Relaxed surfaces of Mg3PdCu (P213)

Miller indices refer to the conventional cell with roughly a = 6.9 Å. A slab's termination, or an adsorbate's site, needn't be the most stable one. Unless it was free, the lattice is the bulk crystal's, which may come from another functional.

A (301) slab (20 Cu, 60 Mg and 20 Pd atoms), relaxed in r2SCAN+rVV10:
100
Lattice="6.9467 0 0 0 21.9675 0 0 0 25.3035" pbc="T T F"
Pd 0.542 0.133 7.454
Mg 2.557 11.047 7.606
Mg 1.301 15.882 7.682
Mg 3.875 18.636 7.74
Mg 3.165 0.06 7.845
Mg 2.113 5.73 7.883
Mg 4.772 7.472 8.208
Mg 4.678 15.758 8.239
Mg 1.222 2.571 8.29
Mg 6.188 4.741 8.337
Cu 2.115 8.452 8.319
Mg 6.581 9.806 8.332
Pd 2.887 13.68 8.342
Cu 1.343 19.781 8.32
Cu 5.566 1.462 8.513
Pd 6.574 17.878 8.605
Cu 4.813 12.016 8.719
Mg 0.224 13.256 8.761
Mg 5.67 20.617 8.772
Pd 0.261 7.068 9.355
Pd 3.931 9.76 9.527
Mg 3.778 3.545 9.617
Mg 2.325 17.427 9.828
Mg 1.005 0.213 9.925
Pd 3.172 20.169 10.047
Cu 1.226 4.731 10.306
Mg 3.012 6.951 10.393
Mg 2.387 12.007 10.374
Pd 6.419 2.797 10.511
Cu 2.163 14.809 10.47
Mg 6.645 16.04 10.51
Cu 4.885 18.282 10.492
Mg 4.222 0.724 10.647
Mg 4.779 13.853 10.599
Mg 1.338 9.293 10.811
Cu 5.547 8.293 10.892
Mg 6.108 11.181 10.886
Mg 0.428 19.461 10.854
Mg 5.461 5.428 11.091
Mg 2.05 2.328 11.671
Pd 3.94 16.215 11.739
Pd 0.379 13.474 11.752
Pd 2.971 4.937 12.224
Mg 0.729 6.908 12.218
Cu 2.187 21.38 12.178
Mg 3.776 10.136 12.281
Mg 4.917 20.388 12.345
Mg 6.525 0.828 12.446
Mg 2.666 18.578 12.422
Cu 4.708 3.015 12.46
Cu 1.235 11.264 12.844
Mg 3.052 13.451 12.858
Mg 6.139 17.668 12.882
Mg 0.303 4.142 13.023
Mg 1.443 15.859 12.959
Mg 4.203 7.371 13.086
Pd 6.445 9.342 13.08
Cu 5.661 14.866 13.126
Pd 3.852 0.805 13.552
Mg 5.523 11.951 13.632
Pd 0.466 20.031 13.564
Mg 1.987 8.851 14.213
Mg 2.634 3.098 14.418
Cu 2.074 5.986 14.412
Mg 3.902 16.785 14.449
Mg 4.811 4.986 14.493
Mg 1.306 0.425 14.705
Mg 0.749 13.555 14.657
Pd 2.946 11.482 14.793
Cu 1.412 17.964 14.812
Mg 3.172 20.207 14.793
Cu 5.637 21.437 14.833
Mg 5.861 2.272 14.929
Mg 6.485 7.328 14.91
Cu 4.699 9.548 14.998
Pd 6.645 16.077 15.257
Mg 4.478 14.066 15.378
Mg 5.799 18.82 15.475
Mg 0.304 10.734 15.686
Pd 0.457 4.519 15.777
Pd 3.734 7.21 15.948
Mg 3.697 1.023 16.543
Mg 2.196 15.629 16.531
Cu 1.339 2.262 16.585
Pd 3.101 18.369 16.699
Cu 2.092 12.817 16.79
Pd 6.36 0.599 16.962
Mg 3.108 4.473 16.971
Cu 5.589 5.827 16.985
Mg 2.715 9.538 16.966
Mg 4.695 11.708 17.014
Cu 4.816 16.465 16.983
Mg 1.298 6.806 17.095
Mg 1.205 20.488 17.065
Mg 5.586 8.549 17.42
Mg 6.639 14.219 17.459
Mg 0.401 17.611 17.564
Mg 4.774 20.364 17.622
Mg 6.03 3.232 17.697
Pd 4.015 14.146 17.849

A (211) slab (16 Cu, 48 Mg and 16 Pd atoms), relaxed in r2SCAN+rVV10 with the first 31 atoms held:
80
Lattice="9.8241 0 0 0 12.0321 0 0 0 25.371" pbc="T T F"
Mg 1.241 3.104 10.625
Mg 6.985 7.115 10.556
Cu 9.211 5.264 10.704
Mg 5.295 0.496 10.982
Pd 0 7.771 11.06
Mg 4.053 3.104 11.288
Pd 7.982 11.781 11.414
Pd 2.456 0.752 11.769
Mg 6.629 4.507 11.784
Cu 2.456 8.273 11.769
Mg 0.739 10.545 11.769
Cu 7.981 9.274 12.122
Mg 4.053 5.909 12.28
Cu 0 1.253 12.479
Mg 5.268 8.517 12.539
Pd 9.21 3.76 12.832
Mg 1.215 5.909 12.896
Mg 7.012 1.898 12.966
Mg 8.227 6.534 13.117
Mg 3.315 10.545 13.256
Mg 2.073 3.104 13.392
Cu 4.299 1.253 13.54
Mg 6.153 11.126 13.461
Mg 0.383 8.517 13.818
Pd 4.912 3.76 13.896
Mg 8.966 11.126 14.124
Pd 3.07 7.771 14.25
Mg 1.717 0.496 14.62
Cu 7.368 4.263 14.605
Mg 5.651 6.534 14.605
Pd 7.368 8.774 14.605
Mg 6.836 10.522 7.117
Mg 1.608 1.923 7.273
Mg 8.267 2.096 7.345
Pd 9.515 11.787 7.446
Mg 2.364 11.116 7.467
Mg 3.33 6.252 7.649
Mg 6.116 7.18 7.85
Cu 4.293 9.248 8.004
Mg 0.262 4.382 8.13
Pd 4.876 11.756 8.435
Mg 5.429 2.653 8.543
Mg 9.065 6.991 8.533
Pd 2.907 3.827 8.718
Pd 7.414 4.765 8.866
Cu 7.365 0.254 8.981
Mg 1.771 8.554 9.006
Cu 3.125 1.31 9.366
Mg 8.929 9.892 9.369
Mg 0.457 0.472 9.746
Cu 4.951 5.193 9.664
Pd 4.302 7.7 10.028
Mg 6.126 9.901 10.022
Mg 2.011 5.932 10.142
Mg 8.135 2.521 10.331
Mg 3.289 10.574 10.278
Cu 3.084 5.277 14.864
Mg 9.014 1.899 15.079
Cu 4.883 9.305 15.285
Mg 0.451 4.436 15.369
Mg 6.106 1.942 15.586
Pd 4.324 11.836 15.647
Mg 3.28 2.65 16.023
Mg 2.032 9.916 15.994
Mg 8.179 6.335 16.162
Cu 9.219 9.245 16.259
Mg 1.186 7.1 16.353
Mg 7.014 11.097 16.393
Pd 9.805 11.818 16.58
Pd 8.113 3.646 16.941
Mg 5.474 4.558 16.908
Mg 3.918 7.201 16.974
Cu 2.436 0.308 17.259
Pd 2.559 4.851 17.276
Mg 6.608 8.378 17.26
Cu 7.829 1.238 17.476
Mg 0.653 2.316 17.722
Cu 0.124 5.115 17.786
Mg 4.299 10.265 17.831
Mg 5.005 1.17 18.064
